Relaxed structures from a DFT study of the ligand transfer F* + BCl3 → Cl* + BFCl2, which hands Cl to a top In atom (originally bonded to 6 F) on InF3(01-12)

They can include metastable forms and reference structures, such as a clean host or a free molecule. Learned potentials proposed many of the starting structures, and made any amorphous part.

A slab (72 F and 24 In atoms), relaxed in r2SCAN+rVV10 with the first 24 atoms held:
96
Lattice="11.4597 0 0 5.7299 10.2496 0 0 0 27.5" pbc="T T F"
F 4.925 1.24 6.003
F 10.655 1.24 6.003
F 7.801 6.435 6
F 13.531 6.436 6
F 10.554 8.828 6.565
F 16.284 8.828 6.565
F 7.689 9.105 6.56
F 13.419 9.105 6.56
F 5.389 3.709 6.727
F 11.118 3.709 6.727
F 2.524 3.971 6.723
F 8.254 3.971 6.723
In 0.406 0.037 7.272
In 6.136 0.037 7.272
F 1.966 1.437 7.312
F 7.696 1.437 7.312
In 3.796 2.465 7.317
In 9.526 2.465 7.317
In 6.662 5.218 7.319
In 12.392 5.218 7.319
F 4.825 6.239 7.313
F 10.555 6.239 7.314
In 9 7.645 7.278
In 14.73 7.645 7.277
F 4.729 0.993 8.482
F 10.458 0.993 8.482
F 7.559 6.719 8.463
F 13.289 6.719 8.463
F 9.629 8.37 9.126
F 15.359 8.37 9.125
F 6.77 9.581 9.123
F 12.5 9.582 9.123
F 3.714 3.329 9.204
F 9.444 3.329 9.204
F 6.618 4.306 9.189
F 12.348 4.306 9.188
F 5.836 6.759 10.52
F 11.566 6.759 10.519
F 3.008 0.864 10.624
F 8.739 0.863 10.625
F 8.786 5.905 10.62
F 14.516 5.905 10.62
F 5.951 1.755 10.72
F 11.68 1.755 10.72
In 4.087 2.561 11.114
In 9.817 2.561 11.115
In 6.938 5.104 11.101
In 12.668 5.104 11.101
In 9.788 7.646 11.088
In 15.518 7.646 11.088
In 6.938 10.228 11.102
In 12.668 10.228 11.102
F 7.925 8.452 11.486
F 13.655 8.452 11.485
F 5.09 4.302 11.583
F 10.82 4.302 11.583
F 10.867 9.343 11.58
F 16.597 9.343 11.58
F 2.309 3.448 11.682
F 8.039 3.448 11.682
F 7.257 5.899 13.013
F 12.987 5.899 13.013
F 4.431 6.878 12.998
F 10.162 6.879 12.998
F 1.374 0.624 13.082
F 7.104 0.623 13.082
F 4.244 1.84 13.079
F 9.974 1.841 13.08
F 6.317 3.485 13.741
F 12.047 3.486 13.741
F 9.149 9.217 13.722
F 14.878 9.217 13.721
In 4.876 2.562 14.928
In 10.606 2.563 14.929
F 3.321 3.97 14.896
F 9.051 3.97 14.897
In 7.213 4.989 14.884
In 12.943 4.989 14.883
In 4.349 7.743 14.885
In 10.079 7.743 14.885
F 6.18 8.77 14.897
F 11.91 8.77 14.899
In 7.74 10.17 14.932
In 13.47 10.17 14.933
F 5.617 6.232 15.476
F 11.347 6.232 15.475
F 8.482 6.503 15.471
F 14.212 6.503 15.471
F 6.19 1.105 15.646
F 11.919 1.105 15.645
F 3.325 1.378 15.641
F 9.054 1.378 15.641
F 6.075 3.774 16.205
F 11.806 3.773 16.205
F 8.951 8.966 16.202
F 14.682 8.966 16.202

A slab (1 B, 3 Cl, 72 F and 24 In atoms), relaxed in r2SCAN+rVV10 with the first 24 atoms held:
100
Lattice="11.4597 0 0 5.7299 10.2496 0 0 0 27.5" pbc="T T F"
F 4.925 1.24 6.003
F 10.655 1.24 6.003
F 7.801 6.435 6
F 13.531 6.436 6
F 10.554 8.828 6.565
F 16.284 8.828 6.565
F 7.689 9.105 6.56
F 13.419 9.105 6.56
F 5.389 3.709 6.727
F 11.118 3.709 6.727
F 2.524 3.971 6.723
F 8.254 3.971 6.723
In 0.406 0.037 7.272
In 6.136 0.037 7.272
F 1.966 1.437 7.312
F 7.696 1.437 7.312
In 3.796 2.465 7.317
In 9.526 2.465 7.317
In 6.662 5.218 7.319
In 12.392 5.218 7.319
F 4.825 6.239 7.313
F 10.555 6.239 7.314
In 9 7.645 7.278
In 14.73 7.645 7.277
F 4.734 0.998 8.482
F 10.447 0.989 8.48
F 7.57 6.708 8.467
F 13.295 6.712 8.467
F 9.629 8.354 9.133
F 15.362 8.376 9.12
F 6.769 9.574 9.118
F 12.499 9.575 9.118
F 3.694 3.327 9.208
F 9.482 3.369 9.187
F 6.627 4.297 9.184
F 12.333 4.316 9.201
F 11.555 6.73 10.546
F 5.84 6.751 10.499
F 3.017 0.863 10.595
F 8.728 0.879 10.594
F 8.806 5.884 10.635
F 14.523 5.906 10.634
F 5.947 1.759 10.717
F 11.7 1.755 10.663
In 4.08 2.561 11.119
In 9.838 2.561 11.071
In 6.942 5.096 11.097
In 12.682 5.096 11.115
In 9.782 7.642 11.105
In 15.531 7.654 11.079
In 6.951 10.235 11.094
In 12.667 10.232 11.095
F 7.924 8.457 11.496
F 13.666 8.458 11.476
F 8.062 3.441 11.65
F 5.086 4.304 11.563
F 10.869 9.338 11.563
F 16.606 9.36 11.568
F 2.293 3.427 11.723
F 10.9 4.215 11.717
F 10.042 1.752 12.998
F 7.241 5.943 12.988
F 13.001 5.876 13.03
F 4.474 6.947 12.995
F 10.138 6.885 13.019
F 7.069 0.59 13.085
F 1.425 0.679 13.055
F 4.255 1.797 13.061
F 6.346 3.494 13.688
F 9.191 9.232 13.748
F 14.882 9.289 13.707
F 12.044 3.54 14.214
F 9.014 3.996 14.6
F 3.526 4.155 14.618
In 7.199 5.016 14.849
F 6.305 8.813 14.825
In 2.064 0.016 14.921
In 10.425 2.485 14.875
In 4.895 2.597 14.877
In 10.058 7.704 14.928
In 4.46 7.877 14.858
In 13.402 10.113 14.942
In 13.133 5.135 14.959
F 11.925 8.658 14.954
F 11.322 6.122 15.444
F 14.266 6.765 15.419
F 5.648 6.299 15.465
F 8.483 6.477 15.531
F 6.061 1.026 15.593
F 11.852 1.138 15.587
F 8.807 1.469 15.6
F 3.254 1.553 15.624
F 6.103 3.777 16.163
F 8.968 9.023 16.198
F 14.813 9.125 16.189
F 10.607 3.574 16.76
Cl 13.239 4.162 17.241
B 11.347 3.84 17.953
Cl 10.775 5.352 18.707
Cl 11.477 2.387 18.98

A slab (1 B, 3 Cl, 72 F and 24 In atoms), relaxed in r2SCAN+rVV10 with the first 24 atoms held:
100
Lattice="11.4597 0 0 5.7299 10.2496 0 0 0 27.5" pbc="T T F"
F 4.925 1.24 6.003
F 10.655 1.24 6.003
F 7.801 6.435 6
F 13.531 6.436 6
F 10.554 8.828 6.565
F 16.284 8.828 6.565
F 7.689 9.105 6.56
F 13.419 9.105 6.56
F 5.389 3.709 6.727
F 11.118 3.709 6.727
F 2.524 3.971 6.723
F 8.254 3.971 6.723
In 0.406 0.037 7.272
In 6.136 0.037 7.272
F 1.966 1.437 7.312
F 7.696 1.437 7.312
In 3.796 2.465 7.317
In 9.526 2.465 7.317
In 6.662 5.218 7.319
In 12.392 5.218 7.319
F 4.825 6.239 7.313
F 10.555 6.239 7.314
In 9 7.645 7.278
In 14.73 7.645 7.277
F 4.723 0.988 8.477
F 10.463 0.992 8.483
F 7.562 6.719 8.462
F 13.278 6.727 8.459
F 9.613 8.374 9.136
F 15.362 8.371 9.124
F 6.775 9.552 9.113
F 12.486 9.581 9.127
F 3.726 3.341 9.199
F 9.445 3.337 9.2
F 6.607 4.335 9.204
F 12.351 4.305 9.186
F 11.571 6.768 10.533
F 2.997 0.89 10.563
F 8.738 0.872 10.618
F 14.522 5.915 10.599
F 5.857 6.799 10.552
F 5.957 1.769 10.686
F 11.669 1.765 10.708
F 8.763 5.947 10.656
In 4.094 2.56 11.107
In 9.81 2.574 11.114
In 6.921 5.118 11.128
In 12.679 5.105 11.093
In 9.802 7.666 11.1
In 15.512 7.66 11.094
In 6.94 10.242 11.068
In 12.662 10.243 11.102
F 13.642 8.459 11.465
F 5.082 4.301 11.602
F 10.822 4.316 11.574
F 8.003 8.554 11.623
F 10.85 9.381 11.609
F 16.609 9.357 11.563
F 2.317 3.446 11.681
F 8.033 3.464 11.674
F 1.453 0.727 13.012
F 7.219 5.906 13.043
F 13.016 5.854 13.01
F 4.393 6.836 12.984
F 10.154 6.946 13.026
F 7.116 0.687 13.059
F 4.289 1.801 13.054
F 9.937 1.886 13.089
F 12.036 3.434 13.729
F 14.892 9.221 13.664
F 6.353 3.491 13.777
F 9.151 9.209 14.216
F 12.105 8.609 14.634
F 6.124 8.778 14.592
F 3.427 3.942 14.819
In 1.817 0.024 14.9
In 4.916 2.489 14.919
In 10.527 2.643 14.943
In 13.041 4.88 14.855
In 7.18 5.047 14.937
In 4.326 7.736 14.852
In 13.483 10.158 14.88
F 9.053 4.099 14.957
In 10.255 7.628 14.977
F 11.389 5.996 15.421
F 5.617 6.29 15.548
F 14.234 6.455 15.466
F 8.451 6.628 15.452
F 6.112 0.956 15.625
F 11.662 1.043 15.624
F 3.252 1.366 15.602
F 8.917 1.478 15.594
F 11.924 3.646 16.198
F 6.067 3.745 16.21
F 14.705 8.988 16.16
F 7.716 9.159 16.767
Cl 10.354 8.61 17.254
B 8.459 8.916 17.965
Cl 7.906 7.405 18.734
Cl 2.839 0.133 18.973

A slab (1 B, 3 Cl, 72 F and 24 In atoms), relaxed in r2SCAN+rVV10 with the first 24 atoms held:
100
Lattice="11.4597 0 0 5.7299 10.2496 0 0 0 27.5" pbc="T T F"
F 4.925 1.24 6.003
F 10.655 1.24 6.003
F 7.801 6.435 6
F 13.531 6.436 6
F 10.554 8.828 6.565
F 16.284 8.828 6.565
F 7.689 9.105 6.56
F 13.419 9.105 6.56
F 5.389 3.709 6.727
F 11.118 3.709 6.727
F 2.524 3.971 6.723
F 8.254 3.971 6.723
In 0.406 0.037 7.272
In 6.136 0.037 7.272
F 1.966 1.437 7.312
F 7.696 1.437 7.312
In 3.796 2.465 7.317
In 9.526 2.465 7.317
In 6.662 5.218 7.319
In 12.392 5.218 7.319
F 4.825 6.239 7.313
F 10.555 6.239 7.314
In 9 7.645 7.278
In 14.73 7.645 7.277
F 4.731 1.013 8.484
F 10.492 1.021 8.492
F 7.583 6.701 8.47
F 13.271 6.731 8.463
F 9.593 8.377 9.13
F 15.42 8.356 9.097
F 6.76 9.533 9.114
F 12.485 9.638 9.145
F 3.727 3.374 9.184
F 9.431 3.351 9.196
F 12.347 4.281 9.171
F 6.598 4.363 9.23
F 2.928 0.929 10.474
F 8.732 0.869 10.568
F 14.531 5.888 10.568
F 5.897 6.8 10.607
F 11.543 6.753 10.551
F 5.974 1.782 10.72
F 11.668 1.767 10.743
F 8.733 5.969 10.752
In 4.088 2.535 11.06
In 9.793 2.557 11.098
In 12.681 5.09 11.059
In 15.518 7.643 11.059
In 9.795 7.696 11.095
In 6.927 10.236 11.068
In 6.909 5.095 11.187
In 12.672 10.243 11.176
F 13.639 8.426 11.311
F 10.755 9.497 11.44
F 16.595 9.35 11.542
F 5.074 4.261 11.636
F 10.826 4.295 11.561
F 2.334 3.454 11.689
F 8.046 3.463 11.719
F 8.009 8.582 11.675
F 4.375 6.721 12.913
F 1.515 0.667 13.033
F 7.375 0.879 13.016
F 4.19 1.679 12.984
F 12.966 5.856 12.979
F 9.957 1.864 13.074
F 10.068 7.108 13.081
F 7.185 5.738 13.196
F 12.201 8.849 13.53
F 14.865 9.114 13.546
F 12.006 3.382 13.724
F 6.259 3.32 13.812
F 6.165 8.645 14.291
F 9.327 9.297 14.581
F 3.38 3.914 14.747
In 4.345 7.674 14.738
In 13.008 4.844 14.802
In 10.88 7.949 14.797
In 13.5 10.08 14.815
In 4.734 2.335 14.861
In 10.461 2.625 14.925
In 7.464 10.138 14.908
F 9.001 4.151 15.035
In 7.026 4.801 15.041
F 11.355 6.018 15.24
F 5.963 0.8 15.411
F 14.189 6.459 15.383
F 8.308 6.954 15.397
F 5.564 6.202 15.514
F 11.57 0.975 15.562
F 3.02 1.377 15.646
F 8.805 1.506 15.555
F 12.412 8.681 16.012
F 15.047 9.08 16.037
F 5.805 3.539 16.248
F 11.824 3.672 16.177
B 8.288 7.217 16.763
Cl 7.142 8.7 17.113
Cl 9.982 7.703 17.318
Cl 7.678 5.682 17.592

A slab (1 Cl, 71 F and 24 In atoms), relaxed in r2SCAN+rVV10 with the first 24 atoms held:
96
Lattice="11.4597 0 0 5.7299 10.2496 0 0 0 27.5" pbc="T T F"
F 4.925 1.24 6.003
F 10.655 1.24 6.003
F 7.801 6.435 6
F 13.531 6.436 6
F 10.554 8.828 6.565
F 16.284 8.828 6.565
F 7.689 9.105 6.56
F 13.419 9.105 6.56
F 5.389 3.709 6.727
F 11.118 3.709 6.727
F 2.524 3.971 6.723
F 8.254 3.971 6.723
In 0.406 0.037 7.272
In 6.136 0.037 7.272
F 1.966 1.437 7.312
F 7.696 1.437 7.312
In 3.796 2.465 7.317
In 9.526 2.465 7.317
In 6.662 5.218 7.319
In 12.392 5.218 7.319
F 4.825 6.239 7.313
F 10.555 6.239 7.314
In 9 7.645 7.278
In 14.73 7.645 7.277
F 4.725 0.992 8.482
F 10.463 0.997 8.484
F 7.561 6.716 8.464
F 13.286 6.72 8.461
F 9.626 8.369 9.129
F 15.356 8.372 9.126
F 6.769 9.587 9.13
F 12.492 9.578 9.123
F 3.716 3.341 9.196
F 9.447 3.333 9.202
F 6.615 4.304 9.185
F 12.349 4.305 9.188
F 5.838 6.77 10.519
F 11.572 6.761 10.521
F 3.001 0.872 10.611
F 8.74 0.864 10.619
F 8.786 5.917 10.627
F 14.517 5.908 10.615
F 5.959 1.761 10.696
F 11.682 1.755 10.734
In 4.093 2.561 11.098
In 9.817 2.562 11.113
In 6.935 5.108 11.091
In 12.672 5.101 11.099
In 15.515 7.65 11.091
In 9.799 7.65 11.093
In 6.942 10.23 11.116
In 12.666 10.233 11.1
F 7.954 8.475 11.53
F 13.651 8.457 11.484
F 5.09 4.303 11.578
F 10.822 4.304 11.581
F 16.601 9.342 11.582
F 10.861 9.357 11.593
F 2.317 3.447 11.68
F 8.041 3.456 11.671
F 4.273 1.808 13.042
F 7.23 5.903 13
F 12.988 5.894 13.011
F 4.412 6.871 12.999
F 10.179 6.906 13.01
F 1.378 0.611 13.106
F 7.116 0.644 13.071
F 9.961 1.85 13.083
F 6.344 3.466 13.72
F 12.049 3.468 13.737
F 14.887 9.221 13.716
F 9.14 9.215 13.866
F 3.394 4.036 14.784
F 11.989 8.703 14.828
In 4.878 2.555 14.885
In 10.586 2.581 14.93
F 9.056 4 14.901
In 7.197 4.989 14.866
In 12.977 4.96 14.869
In 4.331 7.733 14.887
In 10.136 7.712 14.922
F 6.16 8.756 14.891
In 13.471 10.174 14.918
In 7.684 10.191 14.988
F 8.462 6.516 15.41
F 5.604 6.222 15.48
F 11.364 6.167 15.482
F 14.202 6.499 15.496
F 6.122 1.045 15.613
F 8.998 1.42 15.632
F 3.217 1.511 15.567
F 11.821 1.078 15.671
F 6.077 3.748 16.179
F 11.854 3.737 16.2
F 14.683 8.981 16.197
Cl 9.049 9.018 16.796
